Relaxed surfaces of SrPd2Si2 (I4/mmm)

Miller indices refer to the conventional cell with roughly a = 4.3 Å, c = 9.9 Å. A slab's termination, or an adsorbate's site, needn't be the most stable one. Unless it was free, the lattice is the bulk crystal's, which may come from another functional.

A (103) slab (6 Pd, 6 Si and 3 Sr atoms), relaxed in RPBE:
15
Lattice="4.3847 0 0 -2.1924 8.2755 0 0 0 22.0529" pbc="T T F"
Pd 2.192 1.538 8.02
Sr 2.192 4.876 8.223
Si 0 7.416 8.304
Si 0 2.413 8.649
Pd 2.192 8.16 8.963
Pd 0 6.278 10.469
Si 0 3.789 10.713
Sr 2.192 1.306 11.026
Si 2.192 7.099 11.34
Pd 2.192 4.609 11.584
Pd 0 2.728 13.09
Si 0 0.199 13.404
Si 2.192 3.471 13.749
Sr 0 6.011 13.83
Pd 2.192 1.074 14.033

A (103) slab with H added as an adsorbate (1 H, 12 Pd, 12 Si and 6 Sr atoms), relaxed in RPBE with the first 16 atoms held:
31
Lattice="2.1924 8.2755 0 -8.7695 0 0 0 0 22.0529" pbc="T T F"
Pd -6.577 1.538 6.77
Pd -2.192 1.538 6.77
Sr -6.577 4.876 6.973
Sr -2.192 4.876 6.973
Si -4.385 7.416 7.054
Si 0 7.416 7.054
Si -4.385 2.413 7.399
Si 0 2.413 7.399
Pd -6.577 8.16 7.713
Pd -2.192 8.16 7.713
Pd -4.385 6.278 9.219
Pd 0 6.278 9.219
Si -4.385 3.789 9.463
Si 0 3.789 9.463
Sr -6.577 1.306 9.776
Sr -2.192 1.306 9.776
Si -6.579 7.087 10.12
Si -2.192 7.105 10.097
Pd -6.575 4.589 10.377
Pd -2.193 4.606 10.358
Pd -4.399 2.803 11.829
Pd 0.003 2.804 11.831
Si -4.393 0.225 12.139
Si 0.005 0.236 12.138
Si -2.199 3.467 12.5
Si -6.579 3.53 12.588
Sr 0.022 6.03 12.594
Sr -4.408 6.059 12.595
Pd -6.576 1.131 12.812
Pd -2.196 1.092 12.79
H -6.585 4.681 13.707

A (103) slab with H added as an adsorbate (1 H, 12 Pd, 12 Si and 6 Sr atoms), relaxed in RPBE with the first 16 atoms held:
31
Lattice="2.1924 8.2755 0 -8.7695 0 0 0 0 22.0529" pbc="T T F"
Pd -6.577 1.538 6.77
Pd -2.192 1.538 6.77
Sr -6.577 4.876 6.973
Sr -2.192 4.876 6.973
Si -4.385 7.416 7.054
Si 0 7.416 7.054
Si -4.385 2.413 7.399
Si 0 2.413 7.399
Pd -6.577 8.16 7.713
Pd -2.192 8.16 7.713
Pd -4.385 6.278 9.219
Pd 0 6.278 9.219
Si -4.385 3.789 9.463
Si 0 3.789 9.463
Sr -6.577 1.306 9.776
Sr -2.192 1.306 9.776
Si -6.581 7.068 10.069
Si -2.191 7.113 10.093
Pd -6.571 4.584 10.385
Pd -2.198 4.605 10.374
Pd 0.003 2.839 11.845
Pd -4.388 2.865 11.787
Si -4.385 0.256 12.143
Si -0.002 0.283 12.167
Si -2.194 3.562 12.549
Si -6.572 3.57 12.576
Sr -4.381 6.097 12.583
Sr -0.002 6.083 12.58
Pd -6.545 1.182 12.763
Pd -2.229 1.18 12.761
H -6.572 7.293 13.15

A (103) slab with CO added as an adsorbate (1 C, 1 O, 12 Pd, 12 Si and 6 Sr atoms), relaxed in RPBE with the first 16 atoms held:
32
Lattice="2.1924 8.2755 0 -8.7695 0 0 0 0 22.0529" pbc="T T F"
Pd -6.577 1.538 6.77
Pd -2.192 1.538 6.77
Sr -6.577 4.876 6.973
Sr -2.192 4.876 6.973
Si -4.385 7.416 7.054
Si 0 7.416 7.054
Si -4.385 2.413 7.399
Si 0 2.413 7.399
Pd -6.577 8.16 7.713
Pd -2.192 8.16 7.713
Pd -4.385 6.278 9.219
Pd 0 6.278 9.219
Si -4.385 3.789 9.463
Si 0 3.789 9.463
Sr -6.577 1.306 9.776
Sr -2.192 1.306 9.776
Si -6.581 7.117 10.088
Si -2.191 7.111 10.085
Pd -6.573 4.615 10.339
Pd -2.192 4.599 10.365
Pd -0.026 2.748 11.811
Pd -4.375 2.751 11.805
Si -4.372 0.234 12.113
Si -0.021 0.237 12.124
Si -6.586 3.481 12.489
Si -2.199 3.481 12.531
Sr -4.387 6.044 12.585
Sr -0.004 6.056 12.597
Pd -6.58 1.097 12.765
Pd -2.202 1.092 13.102
C -2.198 0.918 15.077
O -2.197 0.74 16.223

A (103) slab with CO added as an adsorbate (1 C, 1 O, 12 Pd, 12 Si and 6 Sr atoms), relaxed in RPBE with the first 16 atoms held:
32
Lattice="2.1924 8.2755 0 -8.7695 0 0 0 0 22.0529" pbc="T T F"
Pd -6.577 1.538 6.77
Pd -2.192 1.538 6.77
Sr -6.577 4.876 6.973
Sr -2.192 4.876 6.973
Si -4.385 7.416 7.054
Si 0 7.416 7.054
Si -4.385 2.413 7.399
Si 0 2.413 7.399
Pd -6.577 8.16 7.713
Pd -2.192 8.16 7.713
Pd -4.385 6.278 9.219
Pd 0 6.278 9.219
Si -4.385 3.789 9.463
Si 0 3.789 9.463
Sr -6.577 1.306 9.776
Sr -2.192 1.306 9.776
Si -6.582 7.083 10.092
Si -2.186 7.083 10.096
Pd -6.578 4.607 10.378
Pd -2.185 4.594 10.391
Pd -4.373 2.755 11.798
Pd -0.018 2.784 11.794
Si -4.382 0.199 12.12
Si -0.001 0.252 12.066
Si -2.202 3.439 12.52
Si -6.573 3.491 12.627
Sr 0.056 6.034 12.716
Sr -4.436 6.057 12.703
Pd -6.578 1.082 12.774
Pd -2.191 1.062 12.787
C -6.565 4.648 13.957
O -6.561 5.691 14.618
